Relaxed structures: P21/m In6S7(101) on R3m InSe(0001)

1 cell of In6S7(101) on 6 of InSe(0001), with [010] along [1-210]; the film is strained by +3.5% and −0.9% in the plane and −1.1% along its normal. The learned potential PET-MAD placed the film on the substrate, for up to three pairs of terminations. DFT then relaxed up to 6 Å on each side of the interface, with the rest of the substrate held and the rest of the film rigid, and the same atoms of each slab alone.

The interface (84 In, 56 S and 36 Se atoms), relaxed in r2SCAN+rVV10:
176
Lattice="4.022 0 0 0 20.8989 0 0 0 67.2" pbc="T T F"
Se 0.005 0.006 7.05
Se 2.016 3.489 7.05
Se 0.005 6.972 7.05
Se 2.016 10.455 7.05
Se 0.005 13.938 7.05
Se 2.016 17.422 7.05
In 0.005 2.328 8.323
In 2.016 5.812 8.323
In 0.005 9.295 8.323
In 2.016 12.778 8.323
In 0.005 16.261 8.323
In 2.016 19.744 8.323
In 0 2.322 11.118
In 2.011 5.805 11.118
In 0 9.288 11.118
In 2.011 12.772 11.118
In 0 16.255 11.118
In 2.011 19.738 11.118
Se 0 0 12.389
Se 2.011 3.483 12.389
Se 0 6.966 12.389
Se 2.011 10.45 12.389
Se 0 13.933 12.389
Se 2.011 17.416 12.389
Se 0 2.322 15.493
Se 2.011 5.805 15.493
Se 0 9.288 15.493
Se 2.011 12.772 15.493
Se 0 16.255 15.493
Se 2.011 19.738 15.493
In 2.011 1.161 16.763
In 0 4.644 16.763
In 2.011 8.127 16.763
In 0 11.611 16.763
In 2.011 15.094 16.763
In 0 18.577 16.763
In 2.011 1.161 19.551
In 0 4.644 19.551
In 2.011 8.127 19.551
In 0 11.611 19.551
In 2.011 15.094 19.551
In 0 18.577 19.551
Se 0 2.322 20.821
Se 2.011 5.805 20.821
Se 0 9.288 20.821
Se 2.011 12.772 20.821
Se 0 16.255 20.821
Se 2.011 19.738 20.821
Se 2.011 1.161 23.925
Se 0 4.644 23.925
Se 2.011 8.127 23.925
Se 0 11.611 23.925
Se 2.011 15.094 23.925
Se 0 18.577 23.925
In 0 0.007 25.217
In 2.012 3.489 25.205
In 0.005 6.963 25.199
In 2.014 10.444 25.172
In 4.016 13.924 25.179
In 2.009 17.424 25.176
In 2.069 10.412 27.931
In 4.013 0.029 28.033
In 2.034 3.472 28.003
In 0.072 6.948 27.981
In 3.95 13.853 27.957
In 1.946 17.495 27.95
Se 1.923 15.124 29.134
Se 2.09 8.12 29.204
Se 0.061 11.549 29.216
Se 2.007 1.169 29.311
Se 0.026 4.635 29.274
Se 3.958 18.574 29.282
S 3.253 13.534 31.866
S 0.326 7.417 32.086
In 1.246 15.02 32.238
S 1.149 20.05 32.632
In 2.348 8.443 33.058
In 1.145 17.638 33.09
In 2.507 4.644 33.154
S 1.369 10.742 33.648
S 3.146 2.02 34.119
In 3.208 12.511 34.228
In 3.147 20.362 34.336
S 3.157 17.707 34.673
S 1.211 14.111 34.831
S 2.913 8.107 35.497
S 1.103 4.903 35.694
In 1.107 2.288 35.865
In 0.906 9.608 36.038
S 1.12 20.584 36.197
S 3.372 11.63 36.638
In 1.136 17.32 37.015
In 1.096 13.458 37.312
In 3.108 5.029 37.403
S 3.106 2.522 37.616
S 3.107 15.156 37.819
S 1.096 9.024 38.536
In 3.107 7.457 38.722
In 1.098 20.519 38.815
S 3.108 18.951 39.002
S 1.094 12.821 39.725
S 1.096 4.551 39.916
In 1.089 2.046 40.14
In 3.105 14.521 40.232
In 3.101 10.778 40.624
S 1.097 16.308 40.919
S 3.106 7.361 41.319
In 3.104 18.215 41.47
In 3.107 4.765 41.658
S 3.103 2.187 41.799
S 1.092 19.736 42.129
S 3.107 13.688 42.62
S 1.097 10.34 42.948
In 1.095 7.763 43.088
In 1.095 15.209 43.279
S 1.095 5.164 43.425
S 3.103 17.118 43.831
In 1.088 1.743 44.118
In 1.096 18.902 44.522
In 3.108 10.473 44.612
S 3.106 7.966 44.826
S 3.107 20.599 45.029
S 1.096 14.468 45.746
In 3.107 12.901 45.931
In 1.098 5.064 46.024
S 3.108 3.496 46.211
S 1.094 18.265 46.934
S 1.096 9.995 47.126
In 1.089 7.49 47.349
In 3.105 19.965 47.441
In 3.101 16.222 47.834
S 1.097 0.853 48.129
S 3.106 12.805 48.529
In 3.104 2.759 48.68
In 3.107 10.209 48.868
S 3.103 7.631 49.009
S 1.092 4.281 49.339
S 3.107 19.131 49.83
S 1.097 15.784 50.158
In 1.095 13.207 50.298
In 1.095 20.653 50.489
S 1.095 10.608 50.635
S 3.103 1.663 51.041
In 1.088 7.187 51.328
In 1.096 3.447 51.732
In 3.108 15.917 51.822
S 3.106 13.409 52.036
S 3.107 5.144 52.238
S 1.096 19.912 52.956
In 3.107 18.345 53.141
In 1.098 10.507 53.234
S 3.108 8.94 53.421
S 1.094 2.81 54.144
S 1.096 15.439 54.335
In 1.089 12.934 54.559
In 3.105 4.51 54.651
In 3.135 0.65 54.904
S 1.36 6.321 55.338
S 3.124 18.283 55.72
In 2.953 8.333 55.955
In 3.114 15.69 56.106
S 3.087 13.045 56.241
S 0.944 9.824 56.549
S 3.223 3.818 57.132
S 1.133 0.259 57.212
In 1.123 18.502 57.587
In 1.216 5.421 57.78
S 1.111 15.947 57.802
S 3.388 7.154 58.321
In 1.024 13.083 58.582
In 3.145 0.318 58.795
In 0.482 9.381 59.024
S 3.134 18.818 59.261
In 3.226 2.93 59.631
S 2.495 10.347 60.052
S 1.219 4.352 60.177

The strained slab of P21/m In6S7(101) alone (48 In and 56 S atoms), relaxed in r2SCAN+rVV10:
104
Lattice="4.022 0 0 0 20.8989 0 0 0 43.2" pbc="T T F"
S 3.24 13.571 7.378
S 0.44 7.635 7.487
In 1.229 15.007 7.909
S 1.138 20.029 8.297
In 2.453 8.534 8.553
In 1.144 17.626 8.758
In 3.168 4.878 9.057
S 1.396 10.78 9.277
S 3.135 2.005 9.763
In 3.24 12.524 9.788
In 3.147 20.35 9.975
S 3.154 17.689 10.347
S 1.226 14.122 10.424
S 2.948 8.111 11.026
S 1.087 4.904 11.314
In 1.114 2.259 11.464
In 0.933 9.596 11.631
S 1.124 20.562 11.848
S 3.406 11.642 12.228
In 1.125 17.333 12.659
In 1.105 13.453 12.931
In 3.118 5.024 13.021
S 3.115 2.517 13.235
S 3.116 15.15 13.438
S 1.106 9.019 14.155
In 3.116 7.452 14.341
In 1.108 20.513 14.434
S 3.117 18.945 14.621
S 1.103 12.816 15.344
S 1.105 4.545 15.535
In 1.099 2.041 15.759
In 3.114 14.516 15.851
In 3.11 10.773 16.243
S 1.106 16.303 16.538
S 3.115 7.356 16.938
In 3.113 18.209 17.089
In 3.116 4.759 17.277
S 3.112 2.182 17.418
S 1.101 19.73 17.748
S 3.116 13.682 18.239
S 1.106 10.335 18.567
In 1.104 7.758 18.707
In 1.105 15.204 18.898
S 1.105 5.159 19.044
S 3.112 17.113 19.45
In 1.097 1.737 19.737
In 1.105 18.896 20.141
In 3.118 10.468 20.231
S 3.115 7.96 20.445
S 3.116 20.594 20.648
S 1.106 14.462 21.365
In 1.108 5.058 21.643
In 3.116 12.896 21.55
S 3.117 3.49 21.83
S 1.103 18.259 22.553
S 1.105 9.989 22.744
In 1.099 7.485 22.968
In 3.114 19.959 23.06
In 3.11 16.217 23.453
S 1.106 0.848 23.747
S 3.115 12.8 24.148
In 3.113 2.754 24.299
In 3.116 10.203 24.487
S 3.112 7.626 24.628
S 1.101 4.275 24.957
S 3.116 19.126 25.449
S 1.106 15.778 25.776
In 1.104 13.202 25.917
In 1.105 20.647 26.107
S 1.105 10.603 26.254
S 3.112 1.658 26.66
In 1.097 7.181 26.947
In 1.105 3.441 27.351
In 3.118 15.912 27.441
S 3.115 13.404 27.654
S 3.116 5.139 27.857
S 1.106 19.906 28.575
In 3.116 18.34 28.76
In 1.108 10.502 28.853
S 3.117 8.934 29.04
S 1.103 2.804 29.763
S 1.105 15.433 29.954
In 1.099 12.928 30.178
In 3.114 4.504 30.27
In 3.144 0.645 30.523
S 1.369 6.315 30.957
S 3.133 18.278 31.339
In 2.962 8.327 31.573
In 3.123 15.684 31.725
S 3.096 13.04 31.86
S 0.953 9.818 32.168
S 1.143 0.254 32.83
S 3.232 3.813 32.751
In 1.133 18.496 33.206
In 1.225 5.415 33.399
S 1.12 15.942 33.421
S 3.397 7.148 33.94
In 1.033 13.078 34.201
In 3.154 0.313 34.414
In 0.491 9.375 34.643
S 3.143 18.812 34.88
In 3.236 2.925 35.25
S 2.504 10.341 35.671
S 1.228 4.347 35.796
